Relaxed structures: Pm-3m ErMg(110) on Fddd TiSi2(010)

8 cells of ErMg(110) on 8 of TiSi2(010), with [1-1-3] along [501]; the film is strained by +2.5% and −0.2% in the plane and −0.3% along its normal. The learned potential PET-MAD placed the film on the substrate, for up to three pairs of terminations. DFT then relaxed up to 6 Å on each side of the interface, with the rest of the substrate held and the rest of the film rigid, and the same atoms of each slab alone.

The interface (40 Er, 40 Mg, 96 Si and 48 Ti atoms), relaxed in r2SCAN+rVV10:
224
Lattice="11.9431 -4.2541 0 2.3886 12.7622 0 0 0 38.4" pbc="T T F"
Si 10.739 -2.139 7.201
Si 3.573 2.115 7.201
Si 8.35 2.115 7.201
Si 13.127 2.115 7.201
Si 5.962 6.37 7.201
Si 10.739 6.37 7.201
Si 3.573 10.623 7.201
Si 8.35 10.623 7.201
Ti 0.005 -0.002 7.735
Ti 4.782 -0.002 7.735
Ti 9.56 -0.002 7.735
Ti 2.394 4.252 7.735
Ti 7.171 4.252 7.735
Ti 11.948 4.252 7.735
Ti 4.782 8.506 7.735
Ti 9.56 8.506 7.735
Si 8.36 -2.124 8.477
Si 1.194 2.13 8.477
Si 5.971 2.13 8.477
Si 10.749 2.13 8.477
Si 3.583 6.384 8.477
Si 8.36 6.384 8.477
Si 13.137 6.384 8.477
Si 5.972 10.638 8.477
Si 2.391 0 8.88
Si 7.168 0 8.88
Si 11.945 0 8.88
Si 4.779 4.255 8.88
Si 9.556 4.255 8.88
Si 2.391 8.509 8.88
Si 7.168 8.509 8.88
Si 11.945 8.509 8.88
Ti 5.969 -2.126 9.808
Ti 10.747 -2.126 9.808
Ti 3.581 2.128 9.808
Ti 8.358 2.128 9.808
Ti 13.135 2.128 9.808
Ti 5.969 6.383 9.808
Ti 10.747 6.383 9.808
Ti 3.581 10.636 9.808
Si -0.001 0.001 10.491
Si 4.777 0.001 10.491
Si 9.554 0.001 10.491
Si 2.388 4.255 10.491
Si 7.165 4.255 10.491
Si 11.942 4.255 10.491
Si 4.777 8.509 10.491
Si 9.554 8.51 10.491
Si 8.357 -2.128 11.048
Si 1.191 2.126 11.048
Si 5.968 2.126 11.048
Si 10.745 2.126 11.048
Si 3.579 6.38 11.048
Si 8.357 6.38 11.048
Si 13.134 6.38 11.048
Si 5.968 10.634 11.048
Ti 2.389 0.001 11.781
Ti 7.166 0.001 11.781
Ti 11.943 0.001 11.781
Ti 4.777 4.255 11.781
Ti 9.555 4.255 11.781
Ti 2.389 8.509 11.781
Ti 7.166 8.509 11.781
Ti 11.943 8.509 11.781
Si 5.972 -2.127 12.506
Si 10.749 -2.127 12.506
Si 3.583 2.127 12.506
Si 8.36 2.127 12.506
Si 1.194 6.381 12.506
Si 5.972 6.381 12.506
Si 10.749 6.381 12.506
Si 3.583 10.635 12.506
Si 0 0 13.127
Si 4.777 0 13.127
Si 9.555 0 13.127
Si 2.389 4.254 13.127
Si 7.166 4.254 13.127
Si 11.943 4.254 13.127
Si 4.777 8.508 13.127
Si 9.555 8.508 13.127
Ti 8.358 -2.133 13.868
Ti 1.194 2.128 13.867
Ti 5.971 2.137 13.865
Ti 10.751 2.121 13.913
Ti 3.579 6.382 13.85
Ti 8.356 6.386 13.863
Ti 13.141 6.38 13.856
Ti 5.965 10.644 13.915
Si 7.166 -0.001 14.462
Si 4.761 4.258 14.546
Si 2.39 8.508 14.458
Si 11.959 8.509 14.539
Si 2.385 -0.002 14.637
Si 11.947 0.004 14.63
Si 9.548 4.247 14.581
Si 7.166 8.522 14.599
Si 5.964 6.394 15.115
Si 10.752 6.377 15.101
Si 5.945 -2.113 15.217
Si 10.772 -2.118 15.161
Si 3.559 2.123 15.163
Si 8.378 2.12 15.203
Si 13.119 2.12 15.22
Si 3.606 10.642 15.223
Ti 2.382 4.263 15.936
Ti 7.162 4.267 15.87
Ti 9.555 8.499 15.867
Ti 2.389 12.749 15.933
Ti 9.585 0.009 16.035
Ti 11.908 4.229 15.96
Ti 4.813 8.537 15.993
Ti 4.739 0.006 16.062
Si 8.442 -2.249 16.572
Si 5.883 2.26 16.583
Si 3.646 6.319 16.566
Si 13.077 6.428 16.588
Si 1.191 2.127 16.657
Si 8.348 6.389 16.674
Si 7.136 0.036 16.876
Si 2.377 8.511 16.88
Si 10.776 2.122 17.075
Si 5.956 10.643 17.104
Si 9.477 4.202 17.181
Si 11.958 8.438 17.324
Si 7.257 8.58 17.271
Si 2.245 0.036 17.371
Si 12.07 -0.037 17.356
Si 4.759 4.329 17.361
Ti 10.686 6.317 17.721
Ti 10.735 -2.128 17.814
Ti 3.589 2.124 17.82
Ti 6.017 6.46 17.75
Ti 8.252 2.07 17.919
Ti 6.105 -2.046 17.951
Ti 1.339 6.454 18.018
Ti 3.431 10.555 18.017
Si 9.675 8.467 18.443
Si 8.555 -0.888 18.547
Si 7.091 4.33 18.456
Si 12.648 4.915 18.5
Si 3.962 7.77 18.519
Si 2.55 4.224 18.615
Si 14.128 8.504 18.607
Si 5.823 1.083 18.708
Er 3.776 -0.597 19.735
Er 10.573 0.609 19.745
Mg 10.708 3.818 20.023
Er 1.113 2.11 20.061
Mg 8.313 6.288 20.099
Mg 5.639 8.971 20.186
Er 4.778 5.578 20.296
Er 11.877 7.129 20.272
Mg 9.741 -2.417 20.568
Mg 4.25 2.438 20.646
Mg 7.08 -0.216 20.655
Er 2.286 8.461 20.669
Er 7.569 2.886 20.755
Mg 1.641 5.323 20.805
Er 8.771 9.485 20.796
Mg 3.1 11.598 20.776
Mg 11.603 -0.737 22.87
Mg 2.479 0.596 22.862
Er 9.542 4.947 23.049
Mg 9.088 1.615 23.113
Er 12.206 2.484 23.125
Mg 6.176 4.445 23.144
Mg 12.838 5.668 23.123
Mg 3.607 6.937 23.114
Er 6.888 7.585 23.05
Mg 7.354 10.921 23.112
Er 2.956 3.812 23.244
Mg 10.279 8.073 23.158
Er 13.492 8.801 23.184
Er 4.239 10.125 23.173
Er 8.322 -1.479 23.301
Er 5.733 1.248 23.265
Mg 9.719 -2.756 25.774
Er 3.748 -0.629 25.774
Mg 7.032 -0.097 25.774
Er 10.316 0.435 25.774
Er 1.06 2.03 25.774
Mg 4.345 2.562 25.774
Er 7.629 3.094 25.774
Mg 10.913 3.625 25.774
Mg 1.657 5.221 25.774
Er 4.942 5.752 25.774
Mg 8.226 6.284 25.774
Er 11.511 6.816 25.774
Er 2.255 8.411 25.774
Mg 5.539 8.943 25.774
Er 8.823 9.475 25.774
Mg 2.852 11.602 25.774
Mg 11.662 -0.891 28.41
Mg 2.406 0.704 28.41
Mg 8.975 1.767 28.41
Mg 6.287 4.426 28.41
Mg 12.856 5.49 28.41
Mg 3.6 7.085 28.41
Mg 10.169 8.149 28.41
Mg 7.482 10.807 28.41
Er 8.373 -1.425 28.504
Er 5.686 1.234 28.504
Er 12.255 2.297 28.504
Er 2.999 3.892 28.504
Er 9.567 4.956 28.504
Er 6.88 7.615 28.504
Er 13.449 8.678 28.504
Er 4.193 10.273 28.504
Er 3.743 -0.627 31.014
Er 10.312 0.436 31.014
Er 1.056 2.032 31.014
Er 7.625 3.095 31.014
Er 4.938 5.754 31.014
Er 11.506 6.817 31.014
Er 2.25 8.413 31.014
Er 8.819 9.476 31.014
Mg 9.716 -2.752 31.184
Mg 7.029 -0.093 31.184
Mg 4.342 2.566 31.184
Mg 10.911 3.63 31.184
Mg 1.655 5.225 31.184
Mg 8.223 6.288 31.184
Mg 5.536 8.947 31.184
Mg 2.849 11.606 31.184

The strained slab of Pm-3m ErMg(110) alone (40 Er and 40 Mg atoms), relaxed in r2SCAN+rVV10:
80
Lattice="11.9431 -4.2541 0 2.3886 12.7622 0 0 0 24" pbc="T T F"
Mg 9.71 -2.75 6.605
Mg 7.023 -0.092 6.605
Mg 4.336 2.567 6.604
Mg 10.904 3.631 6.605
Mg 1.649 5.225 6.605
Mg 8.218 6.288 6.606
Mg 5.529 8.948 6.605
Mg 2.843 11.606 6.605
Er 3.738 -0.624 6.88
Er 10.307 0.441 6.88
Er 1.052 2.034 6.88
Er 7.62 3.098 6.881
Er 4.933 5.757 6.88
Er 11.502 6.822 6.88
Er 2.245 8.416 6.88
Er 8.815 9.479 6.881
Er 8.367 -1.421 9.258
Er 5.679 1.238 9.258
Er 12.248 2.302 9.258
Er 2.993 3.897 9.258
Er 9.562 4.96 9.258
Er 6.874 7.619 9.258
Er 13.443 8.682 9.258
Er 4.186 10.278 9.258
Mg 11.652 -0.889 9.42
Mg 2.396 0.706 9.421
Mg 8.964 1.769 9.421
Mg 6.278 4.429 9.421
Mg 12.846 5.492 9.421
Mg 3.59 7.087 9.421
Mg 10.158 8.151 9.421
Mg 7.472 10.81 9.421
Mg 9.709 -2.752 11.993
Er 3.738 -0.625 11.993
Mg 7.022 -0.093 11.993
Er 10.306 0.438 11.993
Er 1.051 2.034 11.993
Mg 4.335 2.565 11.993
Er 7.619 3.097 11.993
Mg 10.904 3.629 11.993
Mg 1.648 5.224 11.993
Er 4.932 5.756 11.993
Mg 8.216 6.288 11.993
Er 11.501 6.819 11.993
Er 2.245 8.415 11.993
Mg 5.529 8.947 11.993
Er 8.814 9.478 11.993
Mg 2.842 11.605 11.993
Mg 11.652 -0.888 14.629
Mg 2.396 0.708 14.629
Mg 8.965 1.771 14.629
Mg 6.277 4.43 14.629
Mg 12.846 5.493 14.629
Mg 3.59 7.089 14.629
Mg 10.159 8.152 14.629
Mg 7.472 10.811 14.629
Er 8.363 -1.422 14.723
Er 5.676 1.237 14.723
Er 12.245 2.301 14.723
Er 2.989 3.896 14.723
Er 9.558 4.959 14.723
Er 6.87 7.618 14.723
Er 13.439 8.682 14.723
Er 4.183 10.277 14.723
Er 3.733 -0.624 17.232
Er 10.302 0.44 17.232
Er 1.046 2.035 17.232
Er 7.615 3.099 17.232
Er 4.928 5.758 17.232
Er 11.496 6.821 17.232
Er 2.24 8.416 17.232
Er 8.809 9.48 17.232
Mg 9.706 -2.748 17.402
Mg 7.019 -0.089 17.402
Mg 4.332 2.57 17.402
Mg 10.901 3.633 17.402
Mg 1.645 5.229 17.402
Mg 8.214 6.292 17.402
Mg 5.526 8.951 17.402
Mg 2.839 11.61 17.402
